Relaxed structures from a DFT study of a vacancy of Mo beside a vacancy of Se in free-standing monolayer 2H-MoSe2

They can include metastable forms and reference structures, such as a clean host or a free molecule. Learned potentials proposed many of the starting structures, and made any amorphous part.

A slab (Mo35Se71, charge +2, net moment 2 μB), relaxed in r2SCAN+rVV10:
106
Lattice="19.822 0 0 -9.911 17.1663 0 0 0 19" pbc="T T F"
Se 6.579 1.925 7.848
Se 9.91 1.92 7.841
Se 13.243 1.923 7.839
Se -1.623 4.763 7.795
Se 1.642 4.779 7.786
Se 4.947 4.781 7.832
Se 8.256 4.772 7.836
Se 11.57 4.771 7.839
Se 14.881 4.769 7.838
Se -3.298 7.627 7.836
Se -0.001 7.625 7.844
Se 3.304 7.634 7.837
Se 6.611 7.628 7.841
Se 9.913 7.625 7.841
Se 13.217 7.628 7.837
Se -4.945 10.478 7.841
Se -1.65 10.492 7.84
Se 1.648 10.49 7.84
Se 4.944 10.479 7.836
Se 8.261 10.486 7.836
Se 11.564 10.487 7.839
Se -6.566 13.321 7.831
Se 6.56 13.315 7.82
Se -3.293 13.353 7.84
Se -0.003 13.357 7.839
Se 3.289 13.353 7.835
Se -4.955 16.214 7.838
Se -1.655 16.225 7.839
Se 1.652 16.225 7.839
Se 4.946 16.212 7.828
Se 3.208 1.929 7.879
Se 16.634 1.929 7.864
Se 9.911 13.371 7.863
Se -8.234 16.162 7.867
Se 8.22 16.153 7.869
Mo 3.316 0 9.505
Mo 6.601 0.009 9.5
Mo 9.909 0.012 9.498
Mo 13.222 0.014 9.496
Mo 16.502 -0.001 9.49
Se 0.065 1.152 9.498
Mo 4.923 2.902 9.501
Mo 8.251 2.875 9.499
Mo 11.578 2.867 9.497
Mo 14.91 2.873 9.495
Mo -1.517 2.987 9.495
Mo 1.536 3.032 9.501
Mo -3.285 5.72 9.497
Mo 0.006 5.691 9.498
Mo 3.3 5.728 9.5
Mo 6.6 5.719 9.5
Mo 9.911 5.718 9.499
Mo 13.227 5.723 9.498
Mo -1.653 8.581 9.499
Mo 1.652 8.579 9.499
Mo 4.953 8.578 9.499
Mo 8.263 8.585 9.499
Mo 11.566 8.581 9.5
Mo 14.871 8.571 9.5
Mo -3.299 11.443 9.5
Mo -0.001 11.446 9.499
Mo 3.299 11.445 9.498
Mo 6.599 11.422 9.497
Mo 9.91 11.439 9.5
Mo 13.223 11.425 9.501
Mo -8.183 14.287 9.501
Mo -4.946 14.299 9.502
Mo -1.65 14.316 9.499
Mo 1.647 14.312 9.497
Mo 4.943 14.298 9.495
Mo 8.174 14.269 9.497
Se 3.211 1.932 11.127
Se 16.635 1.926 11.121
Se 9.909 13.371 11.137
Se -8.224 16.161 11.144
Se 8.232 16.158 11.107
Se 6.581 1.926 11.152
Se 9.912 1.92 11.154
Se 13.245 1.922 11.153
Se -1.625 4.76 11.198
Se 1.641 4.78 11.214
Se 4.948 4.782 11.168
Se 8.258 4.772 11.162
Se 11.571 4.769 11.156
Se 14.881 4.766 11.155
Se -3.298 7.625 11.161
Se -0.001 7.624 11.154
Se 3.304 7.635 11.162
Se 6.611 7.628 11.157
Se 9.913 7.624 11.158
Se 13.217 7.625 11.161
Se -4.944 10.476 11.16
Se -1.649 10.491 11.159
Se 1.649 10.491 11.157
Se 4.944 10.481 11.16
Se 8.259 10.487 11.162
Se 11.562 10.485 11.162
Se -6.566 13.321 11.173
Se 6.559 13.316 11.172
Se -3.291 13.353 11.161
Se -0.001 13.358 11.158
Se 3.29 13.355 11.158
Se -4.95 16.215 11.166
Se -1.652 16.226 11.159
Se 1.654 16.226 11.154
Se 4.952 16.215 11.16

A slab (Mo35Se71, charge +2), relaxed in r2SCAN+rVV10:
106
Lattice="19.822 0 0 -9.911 17.1663 0 0 0 19" pbc="T T F"
Se 3.19 1.934 7.832
Se 6.581 1.918 7.828
Se 9.919 1.916 7.839
Se -1.645 4.787 7.806
Se 1.63 4.808 7.771
Se 4.947 4.782 7.818
Se 8.26 4.763 7.83
Se 11.573 4.761 7.844
Se -3.307 7.635 7.846
Se -0.005 7.642 7.846
Se 3.305 7.648 7.826
Se 6.608 7.623 7.825
Se 9.914 7.614 7.836
Se 13.218 7.616 7.84
Se -4.95 10.479 7.839
Se -1.65 10.5 7.837
Se 1.65 10.505 7.833
Se 4.952 10.487 7.836
Se 8.26 10.473 7.835
Se 11.562 10.468 7.835
Se -6.558 13.302 7.791
Se 6.561 13.319 7.814
Se -3.294 13.354 7.835
Se 0.004 13.367 7.838
Se 3.303 13.365 7.846
Se -4.943 16.2 7.801
Se -1.652 16.229 7.835
Se 1.668 16.232 7.847
Se 4.997 16.218 7.849
Se 13.261 1.922 7.864
Se 16.635 1.921 7.921
Se 14.88 4.767 7.859
Se 9.903 13.345 7.854
Se -8.26 16.131 7.897
Se 8.304 16.155 7.967
Mo -6.594 17.156 9.443
Mo 6.583 0.006 9.485
Mo 9.911 0.014 9.497
Mo 13.239 0.006 9.512
Se 0 1.232 9.504
Mo 4.912 2.884 9.469
Mo 8.246 2.86 9.489
Mo 11.576 2.86 9.505
Mo 14.91 2.884 9.53
Mo -1.543 3.046 9.532
Mo 1.542 3.047 9.471
Mo -3.292 5.735 9.516
Mo 0 5.708 9.499
Mo 3.291 5.735 9.481
Mo 6.601 5.72 9.484
Mo 9.911 5.711 9.495
Mo 13.221 5.72 9.509
Mo -1.657 8.597 9.501
Mo 1.658 8.597 9.492
Mo 4.96 8.578 9.489
Mo 8.255 8.569 9.493
Mo 11.567 8.569 9.497
Mo 14.862 8.578 9.502
Mo -3.302 11.447 9.496
Mo 3.302 11.447 9.496
Mo 6.609 11.431 9.497
Mo 9.911 11.422 9.496
Mo 13.213 11.431 9.494
Mo 0 11.456 9.496
Mo -8.166 14.211 9.484
Mo 8.167 14.213 9.514
Mo -4.968 14.302 9.486
Mo -1.652 14.321 9.493
Mo 1.652 14.321 9.501
Mo 4.969 14.302 9.511
Mo 6.595 17.156 9.559
Se -8.301 16.15 11.037
Se 3.188 1.921 11.08
Se 6.563 1.922 11.133
Se 4.944 4.769 11.136
Se 8.249 4.762 11.148
Se 0.005 7.645 11.149
Se 3.308 7.637 11.147
Se 9.919 13.342 11.141
Se -3.302 13.363 11.148
Se 8.258 16.129 11.107
Se -1.667 16.231 11.149
Se 9.903 1.917 11.156
Se 13.239 1.919 11.169
Se 16.63 1.935 11.171
Se -1.632 4.811 11.229
Se 1.646 4.79 11.194
Se 11.561 4.764 11.162
Se 14.873 4.784 11.178
Se -3.306 7.65 11.168
Se 6.605 7.617 11.151
Se 9.908 7.615 11.153
Se 13.213 7.625 11.166
Se -4.952 10.487 11.155
Se -1.65 10.505 11.159
Se 1.65 10.501 11.156
Se 4.95 10.479 11.152
Se 8.261 10.467 11.156
Se 11.562 10.472 11.155
Se -6.56 13.316 11.181
Se 6.559 13.3 11.203
Se -0.004 13.366 11.156
Se 3.293 13.352 11.159
Se -4.995 16.215 11.15
Se 1.652 16.228 11.16
Se 4.942 16.199 11.197

A slab (Mo35Se71, charge +2, net moment 2 μB), relaxed in r2SCAN+rVV10:
106
Lattice="19.822 0 0 -9.911 17.1663 0 0 0 19" pbc="T T F"
Se 3.293 1.912 7.839
Se 16.526 1.912 7.838
Se -1.681 4.79 7.825
Se 1.678 4.789 7.826
Se -6.561 13.302 7.825
Se 6.558 13.302 7.826
Se 9.91 13.324 7.808
Se -8.199 16.131 7.794
Se 8.204 16.134 7.797
Se -4.944 16.205 7.839
Se 4.943 16.206 7.84
Se 6.602 1.921 7.872
Se 9.909 1.914 7.878
Se 13.217 1.921 7.871
Se 4.959 4.773 7.886
Se 8.259 4.768 7.887
Se 11.56 4.768 7.886
Se 14.86 4.773 7.885
Se -3.315 7.631 7.879
Se -0.001 7.621 7.883
Se 3.312 7.63 7.879
Se 6.609 7.62 7.883
Se 9.909 7.617 7.883
Se 13.211 7.62 7.882
Se -4.951 10.474 7.874
Se -1.651 10.483 7.875
Se 1.649 10.483 7.875
Se 4.948 10.474 7.875
Se 8.253 10.467 7.864
Se 11.565 10.467 7.863
Se -3.292 13.342 7.864
Se -0.001 13.348 7.872
Se 3.29 13.342 7.864
Se -1.649 16.215 7.869
Se 1.647 16.215 7.868
Se -0.001 1.643 8.328
Mo -8.222 14.277 9.449
Mo 8.221 14.278 9.447
Mo 6.6 0.007 9.518
Mo 9.91 0.004 9.531
Mo 13.22 0.007 9.518
Mo 4.936 2.856 9.534
Mo 8.254 2.858 9.541
Mo 11.565 2.859 9.54
Mo 14.883 2.857 9.533
Mo -1.675 2.955 9.47
Mo 1.672 2.955 9.472
Mo -3.3 5.723 9.543
Mo -0.001 5.673 9.516
Mo 3.297 5.723 9.544
Mo 6.606 5.72 9.548
Mo 9.909 5.717 9.547
Mo 13.212 5.72 9.547
Mo -1.659 8.576 9.536
Mo 1.657 8.576 9.537
Mo 4.959 8.576 9.543
Mo 8.259 8.577 9.539
Mo 11.56 8.577 9.539
Mo 14.86 8.576 9.542
Mo -3.304 11.44 9.532
Mo -0.001 11.44 9.534
Mo 3.302 11.44 9.532
Mo 6.61 11.432 9.524
Mo 9.91 11.442 9.505
Mo 13.21 11.432 9.522
Mo -4.959 14.3 9.507
Mo -1.654 14.306 9.528
Mo 1.652 14.306 9.528
Mo 4.957 14.3 9.507
Mo -6.612 17.159 9.488
Mo 6.611 17.161 9.489
Se -8.366 16.27 10.998
Se 8.364 16.276 10.998
Se 9.909 13.387 11.118
Se 3.216 1.906 11.159
Se 6.591 1.902 11.191
Se 9.91 1.903 11.199
Se 13.228 1.902 11.19
Se 16.602 1.909 11.158
Se -1.634 4.753 11.203
Se 1.63 4.753 11.204
Se 4.95 4.762 11.197
Se 8.258 4.761 11.206
Se 11.561 4.761 11.206
Se 14.869 4.763 11.196
Se -3.306 7.631 11.202
Se -0.001 7.603 11.178
Se 3.304 7.631 11.203
Se 6.61 7.629 11.206
Se 9.91 7.627 11.203
Se 13.209 7.629 11.206
Se -4.961 10.493 11.192
Se -1.653 10.487 11.194
Se 1.65 10.488 11.194
Se 4.958 10.493 11.193
Se 8.268 10.496 11.185
Se 11.552 10.496 11.185
Se -6.613 13.359 11.165
Se -3.311 13.355 11.182
Se -0.001 13.354 11.188
Se 3.309 13.356 11.183
Se 6.612 13.361 11.165
Se -4.974 16.213 11.164
Se -1.661 16.215 11.185
Se 1.659 16.215 11.185
Se 4.971 16.213 11.163

A slab (Mo35Se71, charge +2, net moment 4 μB), relaxed in r2SCAN+rVV10:
106
Lattice="19.822 0 0 -9.911 17.1663 0 0 0 19" pbc="T T F"
Se 3.337 1.925 7.81
Se 16.493 1.904 7.843
Se -1.679 4.767 7.823
Se 1.679 4.771 7.822
Se -6.551 13.312 7.801
Se -3.28 13.339 7.85
Se 6.548 13.317 7.831
Se 9.905 13.374 7.849
Se -8.105 16.141 7.803
Se -4.882 16.2 7.803
Se 4.897 16.196 7.834
Se 6.627 1.927 7.859
Se 9.913 1.92 7.868
Se 13.202 1.923 7.87
Se 4.971 4.786 7.871
Se 8.266 4.78 7.875
Se 11.558 4.777 7.876
Se 14.856 4.78 7.875
Se -3.312 7.626 7.862
Se 0.001 7.611 7.869
Se 3.315 7.63 7.864
Se 6.615 7.633 7.871
Se 9.909 7.634 7.874
Se 13.208 7.629 7.867
Se -4.948 10.475 7.856
Se -1.646 10.478 7.857
Se 1.65 10.479 7.862
Se 4.951 10.479 7.869
Se 8.262 10.491 7.867
Se 11.557 10.487 7.855
Se 0.002 13.345 7.858
Se 3.284 13.34 7.865
Se -1.632 16.216 7.855
Se 1.638 16.215 7.862
Se 8.18 16.166 7.922
Se -0.002 1.538 8.558
Mo 3.401 0.014 9.448
Mo 6.625 0.006 9.508
Mo 9.91 0.01 9.526
Mo 13.195 0.003 9.523
Mo 16.411 0.001 9.504
Mo 1.725 2.932 9.473
Mo 4.967 2.869 9.519
Mo 8.265 2.869 9.53
Mo 11.557 2.869 9.534
Mo 14.859 2.87 9.531
Mo 18.108 2.946 9.486
Mo -3.302 5.727 9.532
Mo 0 5.671 9.507
Mo 3.304 5.727 9.529
Mo 6.614 5.732 9.535
Mo 9.912 5.731 9.537
Mo 13.209 5.731 9.535
Mo -1.657 8.573 9.519
Mo 1.657 8.572 9.522
Mo 4.961 8.578 9.531
Mo 8.259 8.592 9.532
Mo 11.564 8.592 9.527
Mo 14.863 8.579 9.523
Mo -6.606 11.44 9.505
Mo -3.297 11.435 9.514
Mo -0.001 11.436 9.52
Mo 3.296 11.433 9.526
Mo 6.604 11.442 9.524
Mo 9.916 11.464 9.514
Mo -8.169 14.259 9.474
Mo -4.946 14.303 9.491
Mo -1.645 14.306 9.515
Mo 1.642 14.305 9.522
Mo 4.941 14.301 9.519
Mo 8.171 14.254 9.5
Se -8.344 16.28 10.879
Se 8.222 16.236 11.04
Se 9.916 13.411 11.143
Se 3.273 1.899 11.151
Se 6.611 1.91 11.179
Se 9.909 1.912 11.193
Se 13.209 1.913 11.187
Se 16.547 1.911 11.17
Se 1.645 4.747 11.188
Se -1.642 4.757 11.199
Se 4.96 4.772 11.184
Se 8.263 4.774 11.195
Se 11.56 4.776 11.197
Se 14.862 4.779 11.188
Se -3.306 7.634 11.186
Se 0 7.601 11.163
Se 3.305 7.63 11.189
Se 6.613 7.637 11.197
Se 9.913 7.641 11.192
Se 13.211 7.64 11.192
Se -4.955 10.492 11.174
Se -1.651 10.481 11.179
Se 1.645 10.479 11.183
Se 4.952 10.488 11.186
Se 8.27 10.506 11.183
Se 11.563 10.506 11.177
Se -6.573 13.344 11.17
Se -3.3 13.349 11.164
Se -0.005 13.345 11.18
Se 3.289 13.344 11.181
Se 6.571 13.339 11.199
Se -4.941 16.209 11.158
Se -1.651 16.214 11.178
Se 1.639 16.213 11.185
Se 4.911 16.201 11.195

A slab (Mo35Se71), relaxed in r2SCAN+rVV10:
106
Lattice="19.822 0 0 -9.911 17.1663 0 0 0 19" pbc="T T F"
Se 6.578 1.919 7.846
Se 9.913 1.916 7.846
Se 13.25 1.918 7.85
Se -1.622 4.751 7.797
Se 1.624 4.755 7.793
Se 4.944 4.769 7.84
Se 8.257 4.771 7.844
Se 11.57 4.77 7.845
Se 14.883 4.765 7.845
Se -3.298 7.615 7.842
Se 0.001 7.62 7.846
Se 3.3 7.618 7.841
Se 6.61 7.632 7.842
Se 9.912 7.634 7.843
Se 13.215 7.63 7.842
Se -4.94 10.473 7.839
Se -1.646 10.48 7.839
Se 1.648 10.481 7.84
Se 4.942 10.474 7.841
Se 8.265 10.507 7.844
Se 11.557 10.506 7.842
Se -6.556 13.32 7.829
Se -3.281 13.341 7.836
Se 0.001 13.345 7.84
Se 3.284 13.341 7.841
Se 6.554 13.317 7.837
Se -8.152 16.166 7.824
Se -4.916 16.206 7.832
Se -1.643 16.215 7.839
Se 1.646 16.215 7.841
Se 4.924 16.206 7.842
Se 3.186 1.916 7.877
Se 16.644 1.907 7.894
Se 9.911 13.433 7.875
Se 8.165 16.163 7.85
Mo 6.622 0.002 9.498
Mo 9.911 0.004 9.499
Mo 13.201 0.001 9.501
Se 0.003 1.082 9.498
Mo 4.915 2.88 9.496
Mo 8.248 2.865 9.499
Mo 11.577 2.865 9.5
Mo 14.911 2.879 9.504
Mo -1.476 2.989 9.504
Mo 1.483 2.989 9.496
Mo -3.28 5.708 9.502
Mo 0.002 5.692 9.5
Mo 3.283 5.709 9.498
Mo 6.6 5.725 9.498
Mo 9.913 5.726 9.499
Mo 13.226 5.725 9.5
Mo -4.948 8.571 9.498
Mo -1.651 8.574 9.499
Mo 1.653 8.574 9.499
Mo 4.95 8.571 9.499
Mo 8.261 8.592 9.499
Mo 11.564 8.592 9.498
Mo -6.589 11.425 9.496
Mo -3.291 11.433 9.497
Mo 0.001 11.435 9.498
Mo 3.292 11.433 9.5
Mo 6.59 11.424 9.501
Mo 9.913 11.476 9.498
Mo -8.153 14.319 9.498
Mo -4.926 14.29 9.494
Mo -1.642 14.303 9.498
Mo 1.643 14.302 9.5
Mo 4.925 14.29 9.503
Mo 8.155 14.316 9.499
Mo -6.561 17.144 9.487
Mo 6.561 17.138 9.513
Se 3.184 1.91 11.109
Se 6.576 1.919 11.149
Se 16.642 1.913 11.122
Se 9.913 13.432 11.122
Se -8.171 16.168 11.144
Se 9.912 1.916 11.153
Se 13.247 1.918 11.154
Se -1.62 4.755 11.207
Se 1.625 4.752 11.202
Se 4.943 4.767 11.155
Se 8.256 4.771 11.154
Se 11.569 4.771 11.155
Se 14.881 4.768 11.159
Se -3.298 7.618 11.157
Se 0.001 7.621 11.152
Se 3.3 7.617 11.157
Se 6.61 7.631 11.156
Se 9.913 7.635 11.155
Se 13.215 7.632 11.156
Se -4.941 10.475 11.156
Se -1.647 10.481 11.157
Se 1.647 10.48 11.158
Se 4.942 10.473 11.159
Se 8.267 10.506 11.155
Se 11.559 10.507 11.153
Se -6.554 13.319 11.161
Se -3.284 13.342 11.157
Se -0.001 13.345 11.157
Se 3.282 13.339 11.161
Se 6.557 13.318 11.168
Se -4.924 16.207 11.157
Se -1.645 16.215 11.157
Se 1.643 16.214 11.159
Se 4.914 16.204 11.168
Se 8.149 16.162 11.176

A slab (Mo35Se71, net moment 2 μB), relaxed in r2SCAN+rVV10:
106
Lattice="19.822 0 0 -9.911 17.1663 0 0 0 19" pbc="T T F"
Se 6.561 1.917 7.848
Se 9.912 1.915 7.845
Se 13.262 1.917 7.849
Se -1.623 4.807 7.783
Se 1.624 4.808 7.782
Se 4.932 4.765 7.844
Se 8.25 4.762 7.845
Se 11.573 4.762 7.845
Se 14.89 4.764 7.845
Se -3.303 7.639 7.841
Se 3.303 7.64 7.84
Se 6.603 7.621 7.841
Se 9.911 7.617 7.842
Se 13.219 7.621 7.841
Se 0 7.66 7.842
Se -4.948 10.484 7.839
Se -1.65 10.503 7.839
Se 1.65 10.503 7.839
Se 4.948 10.484 7.839
Se 8.257 10.477 7.842
Se 11.566 10.477 7.842
Se -6.578 13.325 7.828
Se 6.578 13.325 7.829
Se 9.911 13.345 7.85
Se -3.295 13.353 7.84
Se 0 13.362 7.84
Se 3.296 13.353 7.841
Se -4.948 16.203 7.827
Se -1.655 16.224 7.843
Se 1.656 16.224 7.843
Se 4.949 16.204 7.829
Se 3.147 1.914 7.899
Se 16.676 1.914 7.901
Se -8.247 16.166 7.883
Se 8.246 16.165 7.884
Mo 6.595 0.002 9.498
Mo 9.911 0.008 9.499
Mo 13.228 0.002 9.499
Se 0 1.194 9.5
Mo 4.897 2.875 9.499
Mo 8.241 2.857 9.499
Mo 11.582 2.858 9.499
Mo 14.925 2.875 9.5
Mo -1.471 3.073 9.501
Mo 1.472 3.073 9.5
Mo -3.282 5.734 9.5
Mo 0.001 5.742 9.5
Mo 3.282 5.735 9.499
Mo 6.591 5.717 9.499
Mo 9.911 5.713 9.499
Mo 13.231 5.717 9.5
Mo -4.952 8.581 9.499
Mo -1.654 8.599 9.499
Mo 1.655 8.6 9.499
Mo 4.953 8.581 9.499
Mo 8.256 8.57 9.499
Mo 11.566 8.571 9.499
Mo -6.596 11.426 9.499
Mo -3.3 11.445 9.499
Mo 3.301 11.445 9.499
Mo 6.596 11.426 9.499
Mo 9.911 11.428 9.499
Mo 0 11.455 9.499
Mo -8.215 14.245 9.499
Mo 8.215 14.244 9.5
Mo -4.947 14.3 9.498
Mo -1.649 14.313 9.498
Mo 1.65 14.313 9.499
Mo 4.947 14.301 9.499
Mo -6.592 17.11 9.499
Mo 6.592 17.111 9.501
Se 3.147 1.913 11.099
Se 6.561 1.917 11.149
Se 16.675 1.913 11.101
Se 9.911 13.344 11.148
Se -8.247 16.166 11.114
Se 8.246 16.164 11.116
Se 9.911 1.914 11.153
Se 13.261 1.917 11.15
Se -1.623 4.809 11.218
Se 1.625 4.809 11.217
Se 4.933 4.765 11.154
Se 8.25 4.762 11.153
Se 11.572 4.762 11.153
Se 14.89 4.765 11.155
Se -3.303 7.641 11.158
Se 3.303 7.64 11.158
Se 6.603 7.621 11.157
Se 9.911 7.618 11.155
Se 13.219 7.622 11.157
Se 0 7.661 11.156
Se -4.948 10.484 11.159
Se -1.65 10.503 11.158
Se 1.65 10.504 11.158
Se 4.948 10.484 11.158
Se 8.257 10.477 11.155
Se 11.566 10.477 11.155
Se -6.577 13.325 11.169
Se 6.577 13.324 11.17
Se -3.295 13.353 11.156
Se 0 13.362 11.157
Se 3.296 13.353 11.157
Se -4.948 16.203 11.17
Se -1.655 16.224 11.154
Se 1.655 16.224 11.155
Se 4.948 16.203 11.171

A slab (Mo35Se71, net moment 4 μB), relaxed in r2SCAN+rVV10:
106
Lattice="19.822 0 0 -9.911 17.1663 0 0 0 19" pbc="T T F"
Se 6.578 1.903 7.825
Se 9.911 1.904 7.814
Se 13.242 1.903 7.825
Se -1.626 4.776 7.813
Se 1.626 4.776 7.814
Se 4.937 4.758 7.82
Se 8.253 4.759 7.806
Se 11.568 4.759 7.807
Se 14.884 4.757 7.82
Se -3.301 7.637 7.809
Se 0 7.628 7.829
Se 3.3 7.637 7.809
Se 6.604 7.626 7.804
Se 9.911 7.624 7.803
Se 13.217 7.625 7.804
Se -4.955 10.495 7.811
Se -1.651 10.497 7.814
Se 1.65 10.497 7.814
Se 4.954 10.495 7.811
Se 8.26 10.492 7.816
Se 11.561 10.492 7.815
Se -6.61 13.358 7.829
Se -3.309 13.359 7.823
Se -0.001 13.36 7.818
Se 3.307 13.358 7.823
Se 6.609 13.358 7.83
Se -4.978 16.212 7.842
Se -1.662 16.218 7.825
Se 1.661 16.218 7.825
Se 4.976 16.212 7.842
Se 3.197 1.897 7.879
Se 16.623 1.897 7.878
Se 9.91 13.369 7.855
Se -8.347 16.26 7.97
Se 8.348 16.263 7.973
Mo 6.597 0.002 9.489
Mo 9.91 0.004 9.476
Mo 13.223 0.002 9.489
Mo 4.929 2.858 9.484
Mo 8.251 2.857 9.469
Mo 11.57 2.857 9.47
Mo 14.891 2.857 9.485
Mo -3.295 5.738 9.472
Mo 0 5.722 9.499
Mo 3.295 5.738 9.472
Mo 6.601 5.718 9.463
Mo 9.911 5.716 9.46
Mo 13.221 5.718 9.463
Mo -4.956 8.584 9.464
Mo -1.656 8.592 9.474
Mo 1.655 8.592 9.474
Mo 4.955 8.584 9.465
Mo 8.257 8.576 9.463
Mo 11.564 8.576 9.462
Mo -6.602 11.434 9.476
Mo -3.303 11.445 9.472
Mo -0.001 11.449 9.473
Mo 3.302 11.444 9.473
Mo 6.601 11.434 9.476
Mo 9.911 11.434 9.483
Mo -4.956 14.301 9.492
Mo -1.653 14.308 9.478
Mo 1.651 14.308 9.478
Mo 4.955 14.301 9.492
Mo 8.241 14.264 9.525
Mo 11.581 14.264 9.525
Mo -6.614 17.133 9.525
Mo 6.611 17.131 9.525
Mo -1.654 2.987 9.556
Mo 1.653 2.987 9.558
Se 0 1.705 10.735
Se 6.596 1.916 11.136
Se 9.91 1.913 11.127
Se 13.225 1.916 11.137
Se 4.951 4.773 11.126
Se 8.257 4.768 11.118
Se 11.564 4.768 11.119
Se 14.87 4.773 11.126
Se -3.312 7.645 11.13
Se 3.312 7.645 11.13
Se 6.607 7.624 11.119
Se 9.911 7.621 11.117
Se 13.214 7.624 11.119
Se -0.001 7.653 11.134
Se -4.951 10.482 11.129
Se -1.652 10.497 11.131
Se 1.65 10.497 11.131
Se 4.95 10.483 11.129
Se 8.254 10.473 11.129
Se 11.567 10.472 11.129
Se -3.296 13.345 11.138
Se 3.294 13.345 11.138
Se -0.001 13.354 11.134
Se -1.651 16.216 11.136
Se 1.649 16.216 11.137
Se 3.281 1.894 11.17
Se 16.541 1.893 11.169
Se -1.675 4.821 11.196
Se 1.675 4.822 11.197
Se -6.58 13.317 11.163
Se 6.579 13.317 11.163
Se 9.911 13.322 11.168
Se -8.25 16.147 11.186
Se 8.248 16.146 11.186
Se -4.947 16.197 11.165
Se 4.945 16.196 11.165

A slab (Mo35Se71, net moment 6 μB), relaxed in r2SCAN+rVV10:
106
Lattice="19.822 0 0 -9.911 17.1663 0 0 0 19" pbc="T T F"
Se 3.296 1.882 7.82
Se 6.613 1.91 7.813
Se 9.91 1.909 7.804
Se 13.208 1.91 7.813
Se 16.525 1.882 7.82
Se -1.658 4.77 7.808
Se 1.656 4.769 7.808
Se 4.951 4.773 7.832
Se 8.259 4.774 7.809
Se 11.562 4.774 7.809
Se 14.87 4.773 7.832
Se -3.308 7.639 7.816
Se -0.001 7.613 7.841
Se 3.307 7.639 7.816
Se 6.608 7.634 7.812
Se 9.91 7.637 7.811
Se 13.213 7.634 7.812
Se -4.951 10.488 7.813
Se -1.649 10.483 7.813
Se 1.647 10.483 7.813
Se 4.95 10.488 7.812
Se 8.256 10.498 7.816
Se 11.565 10.498 7.816
Se -6.574 13.338 7.8
Se -3.292 13.342 7.814
Se -0.001 13.344 7.808
Se 3.291 13.342 7.813
Se 6.573 13.338 7.799
Se 9.91 13.376 7.825
Se -4.926 16.194 7.803
Se -1.645 16.209 7.806
Se 1.643 16.209 7.806
Se 4.924 16.194 7.803
Se -8.282 16.244 7.985
Se 8.281 16.244 7.984
Mo 9.91 0.001 9.464
Mo 4.975 2.855 9.481
Mo 8.266 2.862 9.465
Mo 11.554 2.862 9.465
Mo 14.846 2.855 9.481
Mo 1.821 2.981 9.532
Mo 17.998 2.982 9.532
Mo -0.001 5.693 9.494
Mo 6.612 5.729 9.472
Mo 9.91 5.727 9.466
Mo 13.209 5.729 9.472
Mo -3.303 5.752 9.487
Mo 3.302 5.752 9.486
Mo -4.958 8.588 9.473
Mo -1.661 8.586 9.479
Mo 1.659 8.585 9.479
Mo 4.957 8.588 9.473
Mo 8.258 8.588 9.469
Mo 11.563 8.588 9.469
Mo -6.594 11.442 9.474
Mo -3.297 11.436 9.472
Mo -0.001 11.44 9.471
Mo 3.296 11.436 9.471
Mo 6.593 11.442 9.474
Mo 9.91 11.451 9.471
Mo -8.198 14.244 9.478
Mo 8.197 14.244 9.478
Mo -4.938 14.298 9.476
Mo -1.643 14.302 9.468
Mo 1.641 14.302 9.468
Mo 4.937 14.298 9.475
Mo -6.5 17.152 9.501
Mo -3.284 17.161 9.471
Mo 3.282 17.161 9.471
Mo 6.498 17.152 9.5
Se -0.002 1.521 9.984
Se 6.631 1.909 11.13
Se 9.91 1.908 11.124
Se 13.19 1.909 11.13
Se 4.965 4.777 11.129
Se 8.264 4.772 11.124
Se 11.556 4.772 11.124
Se 14.855 4.778 11.129
Se -0.001 7.628 11.127
Se 6.612 7.634 11.129
Se 9.91 7.633 11.124
Se 13.208 7.635 11.129
Se -3.315 7.65 11.144
Se 3.314 7.65 11.144
Se -4.95 10.488 11.133
Se -1.648 10.49 11.134
Se 1.647 10.49 11.134
Se 4.949 10.488 11.133
Se 8.258 10.493 11.126
Se 11.562 10.493 11.126
Se -3.285 13.341 11.129
Se -0.001 13.347 11.129
Se 3.284 13.341 11.128
Se 9.91 13.363 11.123
Se -8.202 16.199 11.065
Se -1.637 16.209 11.127
Se 1.635 16.209 11.127
Se 8.202 16.199 11.064
Se 3.348 1.884 11.184
Se 16.472 1.884 11.184
Se -1.667 4.813 11.201
Se 1.665 4.812 11.2
Se -6.569 13.334 11.157
Se 6.568 13.334 11.157
Se -4.893 16.185 11.159
Se 4.892 16.185 11.159
